Relaxed surfaces of ThPd3 (P63/mmc)

Miller indices refer to the conventional cell with roughly a = 5.9 Å, c = 9.9 Å. A slab's termination, or an adsorbate's site, needn't be the most stable one. Unless it was free, the lattice is the bulk crystal's, which may come from another functional.

A (0001) slab (12 Pd and 4 Th atoms), relaxed in RPBE with the first 8 atoms held:
16
Lattice="5.9629 0 0 -2.9815 5.164 0 0 0 23.1373" pbc="T T F"
Th 2.981 1.721 6.584
Pd 0 1.712 6.669
Pd -1.499 4.308 6.669
Pd 1.499 4.308 6.669
Th 0 0 9.066
Pd 2.981 0 9.066
Pd -1.491 2.582 9.066
Pd 1.491 2.582 9.066
Pd 1.536 0.887 11.552
Pd 4.427 0.887 11.552
Th 0 3.443 11.634
Pd 2.981 3.391 11.552
Th 0 0 14.01
Pd -1.476 2.591 13.999
Pd 1.476 2.591 13.999
Pd 0 5.147 13.999

A (0001) slab (12 Pd and 4 Th atoms), relaxed in RPBE with the first 8 atoms held:
16
Lattice="5.9629 0 0 -2.9815 5.164 0 0 0 23.1373" pbc="T T F"
Th 0 0 6.626
Pd -1.465 2.597 6.652
Pd 1.465 2.597 6.652
Pd 0 5.134 6.652
Pd 1.552 0.896 9.066
Pd 4.411 0.896 9.066
Th 0 3.443 9.066
Pd 2.981 3.372 9.066
Th 0 0 11.568
Pd 2.981 0.021 11.593
Pd 1.509 2.572 11.593
Pd 4.454 2.572 11.593
Pd 0 1.71 13.969
Pd -1.5 4.309 13.969
Pd 1.5 4.309 13.969
Th 2.981 1.721 14.076

A (0001) slab with H added as an adsorbate (1 H, 12 Pd and 4 Th atoms), relaxed in RPBE with the first 8 atoms held:
17
Lattice="5.9629 0 0 -2.9815 5.164 0 0 0 23.1373" pbc="T T F"
Th 0 0 6.626
Pd -1.465 2.597 6.652
Pd 1.465 2.597 6.652
Pd 0 5.134 6.652
Pd 1.552 0.896 9.066
Pd 4.411 0.896 9.066
Th 0 3.443 9.066
Pd 2.981 3.372 9.066
Th 0 0 11.551
Pd 2.981 0.023 11.606
Pd 1.51 2.572 11.607
Pd 4.453 2.572 11.607
Pd 0 1.725 14.032
Pd -1.486 4.3 14.028
Pd 1.486 4.3 14.028
Th 2.981 1.721 14.062
H 2.981 5.163 14.81

A (0001) slab with H added as an adsorbate (1 H, 12 Pd and 4 Th atoms), relaxed in RPBE with the first 8 atoms held:
17
Lattice="5.9629 0 0 -2.9815 5.164 0 0 0 23.1373" pbc="T T F"
Th 0 0 6.626
Pd -1.465 2.597 6.652
Pd 1.465 2.597 6.652
Pd 0 5.134 6.652
Pd 1.552 0.896 9.066
Pd 4.411 0.896 9.066
Th 0 3.443 9.066
Pd 2.981 3.372 9.066
Pd 2.964 0.025 11.579
Pd 1.504 2.554 11.579
Pd 4.46 2.575 11.604
Th 2.97 5.157 11.551
Pd 1.437 4.272 13.941
Pd -0.056 1.71 14.007
Pd -1.529 4.261 14.007
Th 2.966 1.712 14.052
H 0.734 0.424 15.009

A (0001) slab with H added as an adsorbate (1 H, 12 Pd and 4 Th atoms), relaxed in RPBE with the first 8 atoms held:
17
Lattice="5.9629 0 0 -2.9815 5.164 0 0 0 23.1373" pbc="T T F"
Th 2.981 1.721 6.584
Pd 0 1.712 6.669
Pd -1.499 4.308 6.669
Pd 1.499 4.308 6.669
Th 0 0 9.066
Pd 2.981 0 9.066
Pd -1.491 2.582 9.066
Pd 1.491 2.582 9.066
Pd 1.537 0.888 11.582
Pd 4.425 0.888 11.583
Th 0 3.443 11.59
Pd 2.981 3.389 11.582
Th 0 0 14.012
Pd 2.982 0.001 14.047
Pd 1.492 2.581 14.046
Pd 4.472 2.581 14.047
H 0.001 3.442 14.841

A (0001) slab with CO added as an adsorbate (1 C, 1 O, 12 Pd and 4 Th atoms), relaxed in RPBE with the first 8 atoms held:
18
Lattice="5.9629 0 0 -2.9815 5.164 0 0 0 23.1373" pbc="T T F"
Th 0 0 6.626
Pd -1.465 2.597 6.652
Pd 1.465 2.597 6.652
Pd 0 5.134 6.652
Pd 1.552 0.896 9.066
Pd 4.411 0.896 9.066
Th 0 3.443 9.066
Pd 2.981 3.372 9.066
Th 2.98 5.164 11.507
Pd 2.98 0.016 11.625
Pd 1.504 2.572 11.624
Pd 4.455 2.572 11.625
Pd -0.004 1.713 14.06
Th 2.977 1.72 14.094
Pd -1.501 4.305 14.061
Pd 1.492 4.305 14.059
C 2.979 5.159 15.416
O 2.977 5.16 16.61

A (0001) slab with CO added as an adsorbate (1 C, 1 O, 12 Pd and 4 Th atoms), relaxed in RPBE with the first 8 atoms held:
18
Lattice="5.9629 0 0 -2.9815 5.164 0 0 0 23.1373" pbc="T T F"
Th 0 0 6.626
Pd -1.465 2.597 6.652
Pd 1.465 2.597 6.652
Pd 0 5.134 6.652
Pd 1.552 0.896 9.066
Pd 4.411 0.896 9.066
Th 0 3.443 9.066
Pd 2.981 3.372 9.066
Th 0 0.025 11.519
Pd 2.981 0.005 11.649
Pd 1.523 2.585 11.604
Pd 4.44 2.585 11.604
Pd 0 1.791 13.97
Th 2.981 1.692 14.097
Pd -1.499 4.305 14.082
Pd 1.499 4.305 14.082
C 2.981 4.662 15.525
O 2.981 4.848 16.697

A (0001) slab with CO added as an adsorbate (1 C, 1 O, 12 Pd and 4 Th atoms), relaxed in RPBE with the first 8 atoms held:
18
Lattice="5.9629 0 0 -2.9815 5.164 0 0 0 23.1373" pbc="T T F"
Th 2.981 1.721 6.584
Pd 0 1.712 6.669
Pd -1.499 4.308 6.669
Pd 1.499 4.308 6.669
Th 0 0 9.066
Pd 2.981 0 9.066
Pd -1.491 2.582 9.066
Pd 1.491 2.582 9.066
Pd 2.985 3.386 11.546
Pd 1.556 0.875 11.612
Pd 4.412 0.875 11.611
Th 0.003 3.431 11.592
Th 0.004 0.017 14.019
Pd -1.482 2.67 13.976
Pd 1.481 2.668 13.968
Pd 2.986 0.154 14.222
C 3.014 0.573 16.128
O 3.003 0.627 17.286
